Relaxed point defects in Ba3Bi2P4O16 (C2/c)

Each is one defect in a periodic cell, named by the atoms that it adds and removes. Nearby atoms may have rearranged, and its site needn't be the most stable one. Unless it was free, the lattice is the bulk crystal's, which may come from another functional.

One interstitial O atom (Ba12Bi8O65P16, charge -1, atomic moments summing to 0.9 μB), loosely relaxed in r2SCAN:
101
Lattice="-10.2367 -4.4006 -0.0206 -7.2322 4.4006 -8.2308 3.0045 -8.8011 -8.2103" pbc="T T T"
O -13.063 -8.019 -16.069
O -10.759 -7.008 -15.848
O -6.686 -6.077 -14.814
Ba -9.3 -4.994 -14.539
Ba -4.882 -3.948 -14.295
O -3.113 -6.147 -13.963
O -8.698 -7.515 -13.47
O -11.924 -5.168 -13.511
O -14.283 -5.973 -13.125
O -9.319 -2.582 -12.897
O -12.343 -7.583 -12.805
P -12.804 -6.154 -12.715
O -7.072 -3.696 -12.639
O -4.051 -7.76 -12.403
P -3.388 -6.339 -12.421
P -7.98 -2.571 -12.168
O -7.297 -1.162 -12.228
O -4.378 -5.292 -11.951
P -8.892 -7.226 -11.94
O -9.571 -5.892 -11.792
O -2.059 -6.273 -11.69
O -9.685 -8.447 -11.392
O -7.497 -7.296 -11.282
O -12.786 -5.688 -11.211
Bi -4.609 -9.369 -10.853
Bi -14.828 -4.95 -10.882
Ba -10.856 -3.768 -10.569
O -8.235 -2.733 -10.628
Ba -0.54 -8.228 -10.461
Ba -6.456 -4.939 -10.22
Ba -1.985 -3.843 -9.966
O -4.649 -2.716 -9.894
Bi -8.257 -0.434 -9.883
Bi -8.262 -9.143 -9.713
O -3.33 -8.125 -9.519
O -13.567 -3.689 -9.525
O -10.293 -1.263 -9.356
O 0.11 -5.814 -9.187
O -9.66 -7.552 -8.922
O -5.588 -7.237 -8.882
O -5.613 1.62 -8.949
O -3.589 -5.674 -8.808
O -11.21 -5.722 -8.739
O -8.727 -5.162 -8.723
O -13.786 -1.285 -8.741
P -4.062 -7.088 -8.629
P -14.343 -2.676 -8.649
P -4.904 -2.525 -8.352
P -4.871 -11.349 -8.324
O -5.526 -9.929 -8.264
P -9.811 -6.135 -8.3
O -5.532 -1.087 -8.317
O -8.798 1.191 -8.281
P -9.504 2.588 -8.151
O -5.899 -3.567 -7.869
O -1.075 -7.435 -7.786
P -10.307 -1.65 -7.845
P -0.277 -6.17 -7.715
O -10.864 -3.029 -7.672
O -3.582 -2.606 -7.612
O -8.015 -8.313 -7.512
O -8.868 -1.474 -7.318
O -1.045 -4.916 -7.155
O -3.904 -7.514 -7.129
O -14.269 -3.162 -7.149
O -11.151 -0.54 -7.124
O 0.957 -6.228 -6.821
Bi -6.09 0.519 -6.758
Bi -6.009 -8.279 -6.722
O -9.788 -6.263 -6.744
Ba -12.33 -4.944 -6.329
Ba -8.041 -3.945 -6.247
Ba -3.56 -4.931 -5.929
Ba -13.78 -0.559 -5.914
Bi -9.706 -8.432 -5.828
O -6.19 -6.086 -5.83
Bi -9.726 0.447 -5.781
O -4.812 -0.683 -5.363
O -1.551 -3.117 -5.191
O -7.092 -1.648 -4.891
O -12.328 -2.545 -4.722
O -10.111 -3.711 -4.55
O -5.017 -3.109 -4.61
P -5.598 -1.729 -4.524
P -6.43 -6.266 -4.28
O -10.184 -1.186 -4.292
O -7.059 -7.697 -4.202
P -10.953 -2.532 -4.064
O -7.401 -5.202 -3.807
P -1.613 -2.73 -3.696
O -5.081 -6.187 -3.58
O -2.193 -1.348 -3.558
O -0.216 -2.881 -3.061
O -2.473 -3.837 -2.976
O -5.556 -1.256 -3.021
O -11.109 -2.624 -2.518
Ba -9.483 -4.882 -2.074
Ba -5.063 -3.845 -1.825
O -7.637 -2.725 -1.662
O -3.635 -1.804 -0.596
O -1.392 -0.67 -0.404

One interstitial Ba atom (Ba13Bi8O64P16, charge +2), loosely relaxed in r2SCAN:
101
Lattice="-10.2367 -4.4006 -0.0206 -7.2322 4.4006 -8.2308 3.0045 -8.8011 -8.2103" pbc="T T T"
O -13.064 -7.982 -16.151
O -10.779 -6.931 -15.994
O -6.737 -6.07 -14.755
Ba -9.321 -4.929 -14.627
Ba -4.949 -3.883 -14.467
O -12.087 -4.892 -13.644
O -8.878 -7.547 -13.494
O -14.416 -5.812 -13.282
O -12.424 -7.382 -13.247
P -12.926 -5.983 -12.946
O -9.302 -2.555 -12.798
O -6.963 -3.519 -12.655
P -3.522 -6.392 -12.635
O -4.324 -7.712 -12.544
O -4.301 -5.211 -12.061
P -7.945 -2.509 -12.112
O -7.305 -1.062 -12.076
P -8.849 -7.094 -11.986
O -2.142 -6.49 -11.992
O -9.396 -5.697 -11.895
O -7.373 -7.214 -11.559
O -12.81 -5.752 -11.391
O -9.678 -8.15 -11.199
Ba -2.121 -4.141 -10.893
Bi -4.663 -9.297 -10.815
O -8.329 -11.43 -10.66
Bi -4.585 -0.67 -10.707
O -8.181 -2.747 -10.576
Ba -10.831 -3.895 -10.508
Ba -0.614 -8.284 -10.391
Ba -6.453 -4.901 -10.289
Bi -8.311 -9.288 -9.76
Bi -8.321 -0.57 -9.659
O -4.306 -2.756 -9.59
O -3.262 -8.028 -9.457
O -13.52 -3.886 -9.413
O -10.4 -1.304 -9.358
O -0.223 -5.467 -9.162
O -5.593 1.471 -9.119
O -5.501 -7.043 -8.971
O -10.609 -6.228 -9.015
O -13.793 -1.403 -8.83
O -3.372 -5.584 -8.727
P -14.365 -2.785 -8.694
P -3.99 -6.961 -8.615
P -4.915 -11.291 -8.43
O -5.558 -9.86 -8.368
O -8.421 -5.139 -8.442
O -5.847 -1.208 -8.45
O -8.674 -7.655 -8.156
P -5.008 -2.507 -8.193
P -9.371 -6.257 -8.106
O -8.877 1.101 -8.135
P -9.531 2.526 -8.091
P 0.102 -6.156 -7.77
O -5.867 -3.685 -7.817
Ba -1.87 -3.452 -7.805
P -10.36 -1.722 -7.843
O -8.598 -10.481 -7.735
O -0.446 -7.554 -7.725
O -10.892 -3.12 -7.698
O -8.863 -1.578 -7.47
O -14.383 -3.175 -7.169
O -3.925 -2.211 -7.169
O -4.001 -7.407 -7.108
O -11.165 -0.662 -7.049
Bi -6.118 -8.167 -6.912
Bi -6.197 0.47 -6.787
O -9.89 -6.181 -6.619
O -0.512 -5.292 -6.643
Ba -13.852 -0.5 -6.219
Ba -12.376 -4.65 -6.104
Ba -8.015 -3.853 -6.092
O -6.316 2.635 -5.961
O -6.356 -6.191 -5.68
Bi -9.818 0.541 -5.663
Ba -3.796 -5.168 -5.435
O -4.924 -0.564 -5.268
Bi -9.615 -8.222 -5.25
O -1.653 -3.216 -5.207
O -7.168 -1.586 -4.795
O -12.401 -2.356 -4.7
O -10.242 -3.629 -4.483
O -5.089 -3.038 -4.539
P -5.665 -1.653 -4.446
P -6.59 -6.318 -4.125
O -10.248 -1.113 -4.056
P -11.056 -2.441 -3.988
O -7.38 -7.648 -3.937
O -7.424 -5.134 -3.691
P -1.693 -2.737 -3.709
O -2.269 -1.359 -3.586
O -5.215 -6.344 -3.461
O -0.178 -2.783 -3.333
O -2.449 -3.81 -2.901
O -5.606 -1.186 -2.945
Ba -9.514 -4.885 -2.045
Ba -5.127 -3.806 -1.786
O -7.734 -2.668 -1.772
O -3.657 -1.836 -0.544
O -1.358 -0.815 -0.398

One interstitial Ba atom (Ba13Bi8O64P16, charge +1, atomic moments summing to 0.8 μB), loosely relaxed in r2SCAN:
101
Lattice="-10.2367 -4.4006 -0.0206 -7.2322 4.4006 -8.2308 3.0045 -8.8011 -8.2103" pbc="T T T"
O -13.068 -7.969 -16.131
O -10.791 -6.922 -15.955
O -6.748 -6.056 -14.778
Ba -9.334 -4.839 -14.714
Ba -4.955 -3.905 -14.449
O -12.402 -4.819 -13.672
O -8.894 -7.484 -13.609
O -12.587 -7.309 -13.229
O -14.655 -5.866 -13.033
P -13.117 -5.93 -12.883
O -9.252 -2.463 -12.944
O -6.988 -3.544 -12.679
P -3.495 -6.338 -12.577
O -4.236 -7.688 -12.437
P -7.939 -2.481 -12.169
P -8.888 -7.083 -12.098
O -7.243 -1.072 -12.061
O -2.1 -6.376 -11.955
O -9.456 -5.698 -11.952
O -4.3 -5.169 -12.016
O -7.425 -7.221 -11.631
O -9.71 -8.192 -11.365
O -12.868 -5.676 -11.35
Ba -2.128 -4.01 -10.825
Bi -4.604 -9.175 -10.663
O -8.273 -2.736 -10.656
Ba -10.842 -3.886 -10.463
Bi -4.651 -0.682 -10.527
Ba -0.586 -8.253 -10.439
Ba -6.54 -4.917 -10.344
Bi -8.224 -9.269 -9.993
Bi -8.37 -0.473 -9.81
O -4.325 -2.794 -9.538
O -3.1 -8.121 -9.302
O -5.265 -6.994 -9.296
O -13.506 -3.928 -9.265
O -10.394 -1.329 -9.335
O -0.07 -5.408 -9.172
O -10.657 -6.327 -9.079
O -5.594 1.384 -9.039
O -3.151 -5.612 -8.751
O -13.848 -1.422 -8.778
O -8.409 -7.433 -8.592
P -3.875 -6.936 -8.633
O -8.635 -4.928 -8.563
P -14.375 -2.815 -8.59
P -4.92 -11.276 -8.411
O -5.533 -9.831 -8.361
P -9.344 -6.231 -8.279
O -5.776 -1.303 -8.237
O -8.997 1.087 -8.181
P -4.978 -2.646 -8.107
P -9.565 2.55 -8.112
O -8.333 -10.514 -7.929
O -0.239 -7.515 -7.762
P 0.374 -6.144 -7.841
O -5.871 -3.826 -7.811
P -10.424 -1.717 -7.82
Ba -1.697 -3.604 -7.659
O -10.996 -3.101 -7.683
O -8.989 -1.56 -7.287
O -4.06 -7.278 -7.13
O -14.407 -3.164 -7.062
O -3.869 -2.493 -7.08
O -11.277 -0.622 -7.103
Bi -6.319 -8.092 -6.989
O -9.722 -6.363 -6.761
Bi -6.218 0.414 -6.689
O -0.092 -5.295 -6.633
Ba -13.906 -0.479 -6.158
Ba -12.404 -4.768 -6.135
Ba -8.03 -3.847 -6.093
O -6.331 2.648 -5.91
Bi -9.845 0.491 -5.775
O -6.441 -6.254 -5.59
Ba -3.867 -5.119 -5.42
Bi -9.213 -8.271 -5.278
O -4.875 -0.617 -5.262
O -1.609 -3.16 -5.152
O -7.154 -1.531 -4.896
O -12.449 -2.483 -4.749
O -10.255 -3.705 -4.557
O -5.182 -3.07 -4.493
P -5.694 -1.66 -4.44
O -10.333 -1.164 -4.19
P -11.085 -2.523 -4.075
P -6.601 -6.303 -4.024
O -7.389 -7.604 -3.703
P -1.734 -2.758 -3.668
O -7.41 -5.085 -3.636
O -2.365 -1.392 -3.566
O -5.207 -6.304 -3.404
O -2.584 -3.89 -2.966
O -0.364 -2.833 -2.974
O -5.621 -1.174 -2.951
O -11.31 -2.673 -2.529
Ba -9.509 -4.912 -2.015
Ba -5.151 -3.801 -1.728
O -7.726 -2.648 -1.747
O -3.693 -1.747 -0.556
O -1.344 -0.836 -0.41

One interstitial Bi atom (Ba12Bi9O64P16, charge +3), loosely relaxed in r2SCAN:
101
Lattice="-10.2367 -4.4006 -0.0206 -7.2322 4.4006 -8.2308 3.0045 -8.8011 -8.2103" pbc="T T T"
O -13.071 -7.96 -16.179
O -10.781 -6.925 -15.982
O -6.727 -6.064 -14.783
Ba -9.29 -4.911 -14.634
Ba -4.935 -3.89 -14.459
O -3.309 -6.1 -14.105
O -12.199 -4.881 -13.622
O -8.849 -7.486 -13.526
O -14.569 -5.684 -13.28
O -12.661 -7.345 -13.18
P -13.084 -5.918 -12.896
O -9.28 -2.486 -12.84
O -7.001 -3.568 -12.671
P -3.458 -6.323 -12.561
O -4.149 -7.72 -12.504
P -7.938 -2.513 -12.135
O -7.204 -1.098 -12.082
P -8.846 -7.096 -12.004
O -2.063 -6.341 -11.947
O -9.403 -5.706 -11.855
O -4.32 -5.23 -11.948
O -7.38 -7.234 -11.547
O -12.945 -5.662 -11.355
O -9.675 -8.202 -11.287
Bi -4.602 -9.256 -10.791
Ba -2.139 -4.015 -10.707
O -8.198 -2.721 -10.602
Ba -10.866 -3.881 -10.512
Ba -0.564 -8.28 -10.436
Bi -4.649 -0.634 -10.421
Ba -6.518 -4.921 -10.285
Bi -8.27 -9.307 -9.887
Bi -8.349 -0.535 -9.661
O -4.415 -2.839 -9.611
O -3.183 -7.998 -9.453
O -10.385 -1.28 -9.372
O -0.176 -5.414 -9.176
O -13.487 -3.882 -9.242
O -10.754 -6.475 -9.123
O -5.574 1.413 -9.092
O -5.402 -6.978 -9.01
O -13.832 -1.367 -8.797
P -3.906 -6.935 -8.596
O -3.243 -5.577 -8.596
P -14.373 -2.748 -8.598
P -4.896 -11.295 -8.456
O -8.754 -5.029 -8.479
O -5.519 -9.845 -8.432
O -8.529 -7.537 -8.383
P -9.468 -6.328 -8.254
O -5.604 -1.273 -8.173
O -8.912 1.102 -8.169
P -4.859 -2.646 -8.126
P -9.538 2.544 -8.12
P -10.38 -1.698 -7.85
O -8.537 -10.456 -7.763
P 0.172 -6.139 -7.821
O -0.396 -7.523 -7.741
O -10.946 -3.079 -7.724
O -5.72 -3.783 -7.646
Bi -1.574 -3.48 -7.502
O -8.889 -1.572 -7.446
O -3.586 -2.47 -7.26
O -3.992 -7.455 -7.107
O -14.427 -3.073 -7.067
O -11.18 -0.618 -7.073
Bi -6.092 -8.193 -7.009
O -10.104 -6.475 -6.79
O -0.418 -5.246 -6.671
Bi -6.204 0.482 -6.63
Ba -12.408 -4.609 -6.147
Ba -7.994 -3.823 -6.087
Ba -13.896 -0.431 -6.122
O -6.495 -6.302 -5.651
Bi -9.823 0.542 -5.71
Ba -3.887 -5.198 -5.501
O -1.836 -3.288 -5.301
O -4.827 -0.618 -5.283
Bi -9.234 -8.426 -5.138
O -7.1 -1.554 -4.867
O -12.387 -2.366 -4.745
O -10.219 -3.638 -4.56
O -5.07 -3.066 -4.529
P -5.618 -1.673 -4.455
P -6.644 -6.329 -4.086
O -10.244 -1.122 -4.101
P -11.038 -2.462 -4.048
P -1.651 -2.777 -3.837
O -7.473 -7.617 -3.743
O -7.405 -5.085 -3.689
O -0.112 -2.822 -3.567
O -2.172 -1.384 -3.648
O -5.249 -6.385 -3.477
O -5.573 -1.194 -2.961
O -2.357 -3.821 -2.936
O -11.301 -2.658 -2.508
Ba -9.515 -4.909 -2.077
Ba -5.116 -3.8 -1.769
O -7.692 -2.672 -1.792
O -3.665 -1.797 -0.566
O -1.348 -0.815 -0.426

One interstitial Bi atom (Ba12Bi9O64P16, charge +2, atomic moments summing to 0.8 μB), loosely relaxed in r2SCAN:
101
Lattice="-10.2367 -4.4006 -0.0206 -7.2322 4.4006 -8.2308 3.0045 -8.8011 -8.2103" pbc="T T T"
O -13.122 -7.927 -16.177
O -10.816 -6.924 -15.976
O -6.719 -6.093 -14.785
Ba -9.318 -4.961 -14.656
Ba -4.952 -3.904 -14.462
O -3.3 -6.099 -14.116
O -12.074 -4.91 -13.613
O -8.826 -7.526 -13.519
O -14.41 -5.741 -13.473
O -12.531 -7.396 -13.16
P -12.979 -5.967 -12.936
O -9.516 -2.873 -12.79
O -7.026 -3.407 -12.7
P -3.45 -6.31 -12.574
O -4.124 -7.716 -12.506
O -7.903 -1.054 -12.185
P -8.17 -2.598 -12.13
P -8.812 -7.138 -11.994
O -2.058 -6.311 -11.952
O -4.329 -5.222 -11.974
O -9.35 -5.744 -11.843
O -7.343 -7.278 -11.544
O -12.953 -5.707 -11.391
O -9.655 -8.232 -11.276
Bi -4.623 -9.243 -10.798
Ba -2.17 -4.011 -10.646
O -8.293 -2.819 -10.586
Ba -0.59 -8.252 -10.452
Ba -10.893 -3.915 -10.532
Bi -4.611 -0.593 -10.382
Ba -6.521 -4.904 -10.327
Bi -8.275 -9.325 -9.828
Bi -8.397 -0.519 -9.777
O -4.56 -2.889 -9.685
O -3.226 -8.008 -9.475
O -10.4 -1.282 -9.383
O -10.7 -6.464 -9.152
O -13.394 -3.747 -9.237
O -0.2 -5.417 -9.149
O -5.535 1.414 -9.103
O -5.44 -6.98 -8.992
O -13.9 -1.275 -8.752
P -3.939 -6.94 -8.604
O -3.266 -5.591 -8.631
O -8.676 -5.007 -8.554
P -14.346 -2.695 -8.589
P -4.931 -11.276 -8.451
O -5.536 -9.818 -8.416
O -8.514 -7.522 -8.372
P -9.42 -6.28 -8.285
P -4.845 -2.662 -8.166
O -5.589 -1.282 -8.151
O -8.908 1.095 -8.205
P -9.53 2.536 -8.127
P -10.354 -1.706 -7.862
O -8.58 -10.502 -7.758
O -0.43 -7.573 -7.789
P 0.126 -6.18 -7.804
O -10.9 -3.094 -7.724
O -5.659 -3.787 -7.592
O -8.873 -1.562 -7.456
Bi -1.401 -3.439 -7.381
O -3.49 -2.466 -7.442
O -3.986 -7.459 -7.119
O -14.418 -3.061 -7.065
O -11.17 -0.634 -7.081
Bi -6.092 -8.188 -6.92
O -10.055 -6.312 -6.822
Bi -6.187 0.458 -6.655
O -0.478 -5.355 -6.63
Ba -12.399 -4.589 -6.15
Ba -7.986 -3.849 -6.114
Ba -13.876 -0.452 -6.083
Bi -9.801 0.505 -5.723
O -6.356 -6.234 -5.641
Ba -3.768 -5.198 -5.502
O -1.896 -3.094 -5.254
O -4.812 -0.634 -5.296
O -7.095 -1.556 -4.914
Bi 1.044 -4.25 -4.806
O -12.378 -2.374 -4.737
O -10.201 -3.633 -4.555
O -5.069 -3.075 -4.541
P -5.623 -1.684 -4.475
P -6.559 -6.275 -4.082
O -10.231 -1.127 -4.105
P -11.027 -2.462 -4.042
O -7.299 -7.614 -3.767
P -1.672 -2.679 -3.77
O -7.415 -5.086 -3.708
O -2.09 -1.25 -3.575
O -5.18 -6.237 -3.432
O -0.16 -2.86 -3.432
O -5.594 -1.194 -2.982
O -2.473 -3.673 -2.889
O -11.295 -2.663 -2.504
Ba -9.512 -4.9 -2.09
Ba -5.143 -3.793 -1.774
O -7.72 -2.649 -1.786
O -3.66 -1.789 -0.566
O -1.333 -0.82 -0.413

One interstitial P atom (Ba12Bi8O64P17, charge +5), loosely relaxed in r2SCAN:
101
Lattice="-10.2367 -4.4006 -0.0206 -7.2322 4.4006 -8.2308 3.0045 -8.8011 -8.2103" pbc="T T T"
O -13.02 -8.073 -16.121
O -10.797 -6.895 -16.025
O -6.72 -6.122 -14.787
Ba -9.267 -4.99 -14.594
Ba -4.933 -3.946 -14.509
O -3.075 -6.13 -13.995
O -11.845 -5.187 -13.472
O -8.859 -7.685 -13.442
O -14.124 -6.055 -13.329
O -12.179 -7.668 -12.857
O -7.01 -3.4 -12.879
O -9.404 -2.614 -12.865
P -12.689 -6.278 -12.74
O -4.174 -7.643 -12.486
P -3.387 -6.276 -12.459
P -8.032 -2.489 -12.227
O -7.503 -1.004 -12.206
O -4.275 -5.122 -12.02
P -8.742 -7.253 -11.941
O -9.088 -5.783 -11.835
O -2.115 -6.326 -11.651
O -7.261 -7.521 -11.541
O -12.808 -5.865 -11.24
O -9.621 -8.193 -11.081
Bi -4.797 -9.332 -11.048
Ba -6.55 -4.98 -10.894
Bi -4.605 -0.617 -10.843
O -8.301 -11.337 -10.733
Ba -10.822 -3.864 -10.704
O -8.161 -2.793 -10.7
Ba -0.636 -8.187 -10.362
Ba -2.074 -4.008 -10.126
Bi -8.366 -0.463 -9.805
Bi -8.32 -9.364 -9.684
O -4.837 -2.745 -9.745
O -3.886 -7.834 -9.566
O -13.471 -3.957 -9.532
O -10.411 -1.358 -9.512
O -5.566 1.178 -9.402
O -0.119 -5.573 -9.183
O -13.961 -1.47 -9.065
O -10.186 -5.935 -9.026
P -14.404 -2.886 -8.843
O -5.776 -6.444 -8.528
P -4.937 -11.343 -8.433
P -4.113 -6.929 -8.4
O -3.38 -5.639 -8.391
O -5.714 -9.964 -8.276
O -8.976 1.141 -8.306
P -4.94 -2.599 -8.219
O -7.883 -5.215 -8.133
P -9.586 2.574 -8.144
O -8.556 -7.637 -7.983
P -10.413 -1.693 -7.987
P -9.245 -6.285 -7.947
O -5.912 -1.518 -7.858
P -0.037 -6.051 -7.681
O -5.786 -4.036 -7.724
O -10.866 -3.102 -7.731
O -0.622 -7.429 -7.596
P -6.442 -5.403 -7.582
O -3.632 -2.694 -7.52
O -8.951 -1.448 -7.526
O -8.759 -10.35 -7.395
O -14.446 -3.217 -7.321
O -11.271 -0.596 -7.28
O -4.172 -7.625 -7.047
O -0.798 -4.99 -6.834
Bi -6.185 -8.766 -6.553
Bi -6.214 0.529 -6.578
O -9.698 -5.979 -6.529
Ba -12.416 -4.844 -6.313
Ba -13.848 -0.583 -6.201
O -6.409 -5.872 -6.146
Bi -9.863 0.43 -5.871
Ba -8.458 -3.454 -5.85
Ba -3.395 -4.908 -5.682
Bi 0.366 -3.794 -5.396
O -1.637 -2.971 -5.193
O -4.816 -0.507 -5.246
O -7.084 -1.452 -4.884
O -12.453 -2.453 -4.776
O -5.05 -2.98 -4.568
O -10.085 -1.478 -4.46
O -10.472 -3.944 -4.388
P -5.586 -1.593 -4.438
O -7.108 -7.62 -4.333
P -6.55 -6.205 -4.256
P -11.12 -2.591 -4.082
O -5.123 -6.116 -3.864
O -7.493 -5.127 -3.896
P -1.751 -2.624 -3.648
O -2.408 -1.297 -3.506
O -0.284 -2.77 -3.184
O -2.533 -3.79 -2.974
O -5.669 -1.131 -2.94
Ba -9.516 -4.971 -2
Ba -5.099 -3.733 -1.76
O -7.815 -2.659 -1.777
O -3.736 -1.714 -0.53
O -1.406 -0.752 -0.411

One interstitial P atom (Ba12Bi8O64P17, charge +4, atomic moments summing to 0.7 μB), loosely relaxed in r2SCAN:
101
Lattice="-10.2367 -4.4006 -0.0206 -7.2322 4.4006 -8.2308 3.0045 -8.8011 -8.2103" pbc="T T T"
O -13.098 -7.982 -16.152
O -10.837 -6.88 -16.021
O -6.748 -6.132 -14.798
Ba -9.304 -5.017 -14.612
Ba -4.975 -3.951 -14.547
O -8.846 -7.705 -13.458
O -14.072 -6.14 -13.473
O -11.856 -5.138 -13.409
O -7.018 -3.322 -12.877
O -9.487 -2.78 -12.887
O -12.108 -7.629 -12.812
P -12.708 -6.268 -12.741
O -4.202 -7.644 -12.54
P -3.403 -6.293 -12.538
P -8.137 -2.534 -12.232
O -7.825 -0.993 -12.215
O -4.284 -5.127 -12.114
P -8.746 -7.283 -11.953
O -9.094 -5.814 -11.848
O -2.125 -6.332 -11.734
O -7.268 -7.555 -11.545
O -12.926 -5.884 -11.246
Bi -4.774 -9.299 -11.069
O -9.631 -8.22 -11.101
Ba -6.564 -5.015 -10.942
O -8.29 -11.356 -10.734
Ba -10.894 -3.91 -10.729
O -8.239 -2.841 -10.707
Bi -4.677 -0.65 -10.569
Ba -0.642 -8.153 -10.364
Ba -2.124 -4.022 -10.152
Bi -8.426 -0.498 -9.82
Bi -8.311 -9.368 -9.68
O -13.452 -3.552 -9.743
O -4.958 -3.207 -9.667
O -3.872 -7.763 -9.608
O -10.462 -1.382 -9.517
O -0.135 -5.539 -9.167
O -5.601 1.315 -9.223
O -10.14 -5.922 -8.97
O -14.08 -1.241 -8.916
P -14.382 -2.709 -8.833
P -4.964 -11.293 -8.461
O -5.699 -6.334 -8.533
P -4.069 -6.908 -8.395
O -5.69 -9.889 -8.344
O -3.268 -5.66 -8.331
O -9.024 1.108 -8.295
P -4.94 -2.723 -8.23
P -9.612 2.555 -8.155
O -7.825 -5.175 -8.092
O -8.447 -7.617 -8.02
P -10.442 -1.722 -7.991
P -9.183 -6.297 -7.911
O -5.906 -1.592 -7.949
P -0.01 -6.034 -7.672
O -10.893 -3.129 -7.732
O -0.578 -7.423 -7.587
O -3.595 -2.676 -7.584
O -8.714 -10.351 -7.453
P -6.4 -5.392 -7.521
O -8.973 -1.485 -7.548
O -5.729 -4.03 -7.398
O -14.297 -3.214 -7.348
O -11.285 -0.625 -7.271
O -4.166 -7.646 -7.074
O -0.715 -4.993 -6.771
Bi -6.109 0.526 -6.73
Bi -6.218 -8.767 -6.531
O -9.61 -6.033 -6.48
Ba -12.376 -4.888 -6.312
Ba -13.852 -0.567 -6.152
O -6.405 -5.986 -6.136
Bi -9.845 0.413 -5.897
O -6.087 2.647 -5.867
Ba -8.434 -3.455 -5.836
Ba -3.325 -4.91 -5.651
O -4.79 -0.506 -5.295
Bi 0.423 -3.846 -5.217
O -1.596 -2.957 -5.139
O -7.062 -1.46 -4.899
O -12.456 -2.467 -4.764
O -5.003 -2.949 -4.553
P -5.565 -1.568 -4.463
O -10.084 -1.489 -4.468
O -7.036 -7.639 -4.389
O -10.463 -3.95 -4.399
P -6.518 -6.223 -4.299
P -11.115 -2.601 -4.083
O -5.101 -6.059 -3.879
O -7.487 -5.165 -3.912
P -1.754 -2.602 -3.607
O -2.365 -1.252 -3.48
O -0.295 -2.798 -3.107
O -5.644 -1.076 -2.97
O -2.579 -3.73 -2.925
Ba -9.512 -4.941 -1.999
Ba -5.139 -3.724 -1.784
O -7.803 -2.64 -1.802
O -3.759 -1.716 -0.545
O -1.415 -0.794 -0.432

O in place of one Ba atom (Ba11Bi8O65P16, charge -2), loosely relaxed in r2SCAN:
100
Lattice="-10.2367 -4.4006 -0.0206 -7.2322 4.4006 -8.2308 3.0045 -8.8011 -8.2103" pbc="T T T"
O -12.9 -8.152 -16.121
O -10.735 -6.896 -15.927
O -6.798 -6.1 -14.829
Ba -9.269 -4.93 -14.632
O -3.123 -6.107 -13.944
O -7.284 -3.126 -13.741
O -12.004 -5.081 -13.532
O -8.864 -7.542 -13.442
O -14.301 -5.952 -13.091
O -12.217 -7.501 -12.798
P -12.822 -6.136 -12.72
O -9.479 -2.592 -12.743
O -4.091 -7.71 -12.42
P -3.376 -6.293 -12.407
O -7.024 -3.742 -12.379
P -8.042 -2.506 -12.236
O -7.379 -1.082 -12.233
P -8.804 -7.079 -11.935
O -9.383 -5.695 -11.835
O -4.25 -5.249 -11.768
O -2.008 -6.347 -11.729
O -7.303 -7.165 -11.592
O -12.787 -5.681 -11.205
O -9.587 -8.119 -11.098
Bi -4.662 -9.327 -10.882
Bi -4.614 -0.573 -10.872
O -8.226 -2.649 -10.632
Ba -10.813 -3.844 -10.5
Ba -6.37 -4.965 -10.153
Ba -2.153 -3.915 -10.125
O -4.684 -2.706 -9.843
Bi -8.31 -9.357 -9.69
Bi -8.276 -0.53 -9.749
O -13.553 -3.801 -9.467
O -3.36 -8.172 -9.449
O -0.168 -5.598 -9.409
O -10.363 -1.236 -9.35
O -5.665 -7.309 -8.968
O -5.585 1.616 -9.021
O -10.891 -6.246 -8.79
O -13.703 -1.357 -8.8
O -3.673 -5.741 -8.708
P -14.328 -2.715 -8.673
P -4.172 -7.159 -8.604
O -8.598 -5.208 -8.587
P -4.879 -11.36 -8.346
P -4.928 -2.491 -8.299
O -5.622 -1.098 -8.255
O -5.654 -10.003 -8.206
O -8.872 -7.703 -8.154
O -8.833 1.12 -8.174
P -9.555 2.524 -8.159
P -9.543 -6.29 -8.092
O -0.825 -7.448 -7.926
P -0.143 -6.116 -7.915
O -5.849 -3.594 -7.795
P -10.314 -1.678 -7.842
O -10.872 -3.071 -7.721
O -8.891 -10.385 -7.591
O -3.582 -2.527 -7.592
O -8.817 -1.584 -7.481
O -14.304 -3.136 -7.155
O -4.097 -7.609 -7.102
O -0.934 -5.085 -7.036
O -11.107 -0.624 -7.027
Bi -6.14 -8.407 -6.667
Bi -6.158 0.634 -6.709
O -9.765 -6.122 -6.542
Ba -12.336 -4.931 -6.389
Ba -8.007 -3.906 -6.168
Ba -13.897 -0.493 -6.057
Ba -3.648 -4.974 -5.962
O -6.224 -6.12 -5.804
Bi 0.412 -3.966 -5.668
Bi -9.796 0.622 -5.678
O -4.847 -0.633 -5.364
O -1.619 -3.205 -5.243
O -7.132 -1.596 -4.891
O -12.346 -2.51 -4.766
O -5.06 -3.074 -4.652
O -10.095 -3.612 -4.499
P -5.631 -1.688 -4.542
P -6.442 -6.276 -4.256
O -7.096 -7.695 -4.159
O -10.29 -1.104 -4.107
P -11.011 -2.486 -4.042
O -7.386 -5.194 -3.763
P -1.579 -2.72 -3.742
O -2.168 -1.337 -3.688
O -5.087 -6.219 -3.566
O -0.098 -2.805 -3.344
O -5.589 -1.237 -3.036
O -2.39 -3.753 -2.912
O -11.277 -2.671 -2.496
Ba -3.571 0.49 -2.278
Ba -9.52 -4.879 -2.008
Ba -5.106 -3.847 -1.884
O -7.686 -2.651 -1.707
O -3.696 -1.927 -0.602
O -1.475 -0.805 -0.557
